Relaxed surfaces of Rh3Bi2In (P-6c2)

Miller indices refer to the conventional cell with roughly a = 5.7 Å, c = 8.8 Å. A slab's termination, or an adsorbate's site, needn't be the most stable one. Unless it was free, the lattice is the bulk crystal's, which may come from another functional.

A (0001) slab (8 Bi, 4 In and 12 Rh atoms), relaxed in r2SCAN+rVV10 with the first 12 atoms held:
24
Lattice="5.6582 0 0 -2.8291 4.9002 0 0 0 29.9113" pbc="T T F"
Bi 0 0 11.645
Rh -1.326 2.311 11.645
Rh 1.491 2.596 11.645
Rh -0.164 4.893 11.645
Bi 2.829 1.633 13.852
In 0 3.267 13.852
Bi 0 0 16.059
Rh 1.326 2.311 16.059
Rh -1.491 2.596 16.059
Rh 0.164 4.893 16.059
Bi 2.829 1.633 18.267
In 0 3.267 18.267
Bi 0 0 6.867
Rh 1.332 2.348 7.332
Rh -1.462 2.573 7.332
Rh 0.13 4.88 7.332
Bi 2.829 1.633 9.382
In 0 3.267 9.439
Bi 0 0 19.912
Rh 2.647 0.009 20.468
Rh 4.327 2.288 20.468
Rh 1.513 2.604 20.468
In 0 3.267 22.595
Bi 2.829 1.633 22.702

A (0001) slab (16 Bi, 8 In and 24 Rh atoms), relaxed in r2SCAN+rVV10 with the first 28 atoms held:
48
Lattice="5.6582 0 0 0 9.8003 0 0 0 32.1187" pbc="T T F"
Bi 2.829 1.633 11.645
In 0 3.267 11.645
Bi 0 6.534 11.645
In 2.829 8.167 11.645
Bi 0 0 13.852
Rh 1.326 2.311 13.852
Rh 4.168 2.596 13.852
Rh 0.164 4.893 13.852
Bi 2.829 4.9 13.852
Rh 4.155 7.211 13.852
Rh 1.338 7.496 13.852
Rh 2.993 9.793 13.852
Bi 2.829 1.633 16.059
In 0 3.267 16.059
Bi 0 6.534 16.059
In 2.829 8.167 16.059
Bi 0 0 18.267
Rh 4.332 2.311 18.267
Rh 1.491 2.596 18.267
Bi 2.829 4.9 18.267
Rh 5.494 4.893 18.267
Rh 1.503 7.211 18.267
Rh 4.32 7.496 18.267
Rh 2.665 9.793 18.267
Bi 2.829 1.633 20.474
In 0 3.267 20.474
Bi 0 6.534 20.474
In 2.829 8.167 20.474
Bi 0.023 6.465 7.299
In 2.824 8.192 7.353
Bi 0.033 0.18 9.139
Bi 2.848 4.748 9.159
Rh 2.677 0 9.508
Rh 5.498 4.894 9.468
Rh 1.629 7.093 9.485
Rh 4.479 7.638 9.46
Rh 4.263 2.393 9.555
Rh 1.406 2.552 9.555
Rh 1.2 2.193 22.633
Rh 0.153 4.9 22.611
Rh 4.224 7.293 22.564
Rh 1.423 7.452 22.564
Rh 4.009 2.737 22.658
Rh 2.989 9.794 22.65
Bi 2.796 5.08 22.98
Bi 5.64 9.648 22.96
Bi 2.806 1.565 24.819
In 0.006 3.292 24.766

A (10-11) slab (12 Bi, 6 In and 18 Rh atoms), relaxed in r2SCAN+rVV10 with the first 12 atoms held:
36
Lattice="5.6582 0 0 2.8291 10.098 0 0 0 25.8854" pbc="T T F"
Bi 5.658 6.135 11.515
Rh 4.32 8.532 11.744
Bi 2.829 3.412 11.872
Rh 5.823 3.409 11.878
Rh 7.161 8.394 11.993
In 5.658 0.69 12.229
Bi 5.658 9.995 13.657
Rh 4.168 2.294 13.886
Bi 2.829 7.272 14.014
Rh 5.494 7.269 14.02
Rh 1.326 2.156 14.135
In 5.658 4.55 14.371
Bi 2.818 8.822 7.018
Rh 2.86 6.043 7.707
Rh 4.104 0.783 7.82
In 2.811 3.207 7.781
Rh 1.524 0.74 7.874
Bi 5.641 6.27 7.854
Bi 5.646 2.311 9.334
Bi 5.67 9.088 9.445
Rh 1.345 4.697 9.596
Rh 4.157 4.595 9.776
Rh 2.731 9.606 9.75
In 2.825 6.942 10.144
Bi 2.833 3.791 15.705
Rh 2.927 1.045 16.118
Rh 7.175 6.164 16.09
Rh 4.331 6.045 16.282
Bi 5.671 1.557 16.482
In 5.692 8.347 16.523
Rh 7.118 9.928 18.049
Rh 4.268 9.957 18.003
Bi 5.661 4.498 18.082
Rh 2.781 4.71 18.179
Bi 2.86 7.573 18.153
In 2.861 2.081 18.719

A (10-10) slab (12 Bi, 6 In and 18 Rh atoms), relaxed in r2SCAN+rVV10 with the first 12 atoms held:
36
Lattice="5.6582 0 0 0 8.8293 0 0 0 27.5271" pbc="T T F"
Bi 2.829 2.207 12.13
Rh 5.494 2.207 12.137
Rh 0.164 6.622 12.137
Bi 2.829 6.622 12.13
In 0 0 13.764
In 0 4.415 13.764
Rh 1.491 2.207 14.434
Rh 4.168 6.622 14.434
Rh 4.332 2.207 14.719
Rh 1.326 6.622 14.719
Bi 2.829 0 15.397
Bi 2.829 4.415 15.397
Bi 5.633 2.207 7.236
Bi 0.025 6.622 7.236
Rh 2.724 2.207 7.326
Rh 2.935 6.622 7.326
In 2.829 0 8.754
In 2.829 4.415 8.754
Rh 4.295 2.207 9.573
Rh 1.363 6.622 9.573
Rh 1.479 2.207 9.78
Rh 4.18 6.622 9.78
Bi 0 0 10.487
Bi 0 4.415 10.487
Bi 0.016 2.207 17.025
Rh 2.706 2.207 17.023
Rh 2.952 6.622 17.023
Bi 5.642 6.622 17.025
In 2.829 0 18.817
In 2.829 4.415 18.817
Rh 4.291 2.207 19.269
Rh 1.368 6.622 19.269
Rh 1.379 2.207 19.383
Rh 4.279 6.622 19.383
Bi 0 0 20.387
Bi 0 4.415 20.387

A (20-21) slab (20 Bi, 10 In and 30 Rh atoms), relaxed in r2SCAN+rVV10 with the first 20 atoms held:
60
Lattice="5.6582 0 0 2.8291 18.3259 0 0 0 26.4611" pbc="T T F"
Rh 4.32 10.019 11.811
In 2.829 12.325 11.755
Bi 2.829 0.817 11.952
Rh 5.494 0.815 11.958
Bi 5.658 7.634 12.148
Rh 7.161 9.943 12.085
In 2.829 16.579 12.935
Rh 6.997 14.273 12.992
Bi 2.829 5.071 13.132
Rh 5.823 5.069 13.139
Bi 5.658 11.888 13.329
Rh 4.155 14.196 13.266
In 5.658 2.507 14.116
Rh 1.491 0.201 14.172
Bi 2.829 9.325 14.313
Rh 5.494 9.323 14.319
Rh 4.332 0.124 14.446
Bi 5.658 16.142 14.509
In 5.658 6.761 15.296
Rh 4.168 4.455 15.353
Rh 2.742 2.191 7.372
Bi 5.65 2.656 7.415
In 5.669 17.942 8.059
Bi 5.676 5.91 8.306
Bi 2.818 13.419 8.333
Rh 2.919 6.289 8.492
Rh 4.368 15.601 8.618
Rh 6.945 15.58 8.695
In 2.831 3.831 9.426
Rh 4.314 1.532 9.494
Rh 2.77 10.889 9.624
Rh 1.488 1.458 9.703
Bi 5.66 11.13 9.741
Bi 2.832 17.455 9.751
In 2.821 8.208 10.32
Bi 5.629 14.267 10.644
Rh 1.367 5.791 10.671
Rh 2.92 14.844 10.805
Rh 4.167 5.754 10.877
Bi 5.657 3.398 11.007
Bi 2.802 12.894 15.274
Rh 5.757 13.538 15.492
Bi 2.824 2.086 15.581
Rh 1.332 4.429 15.601
Rh 1.457 8.672 16.489
Rh 4.186 8.638 16.603
Rh 5.547 17.833 16.615
In 5.642 10.895 16.671
Bi 5.646 0.116 16.864
Bi 2.838 6.268 17.097
Rh 4.157 12.904 17.625
Bi 5.662 3.349 17.719
Rh 7.104 12.904 17.721
In 5.617 15.162 17.652
Rh 2.888 3.565 17.758
Bi 2.804 10.473 18.181
Rh 7.019 17.126 18.699
Rh 4.22 17.109 18.763
In 2.8 1.149 18.902
Bi 2.79 14.843 19.118
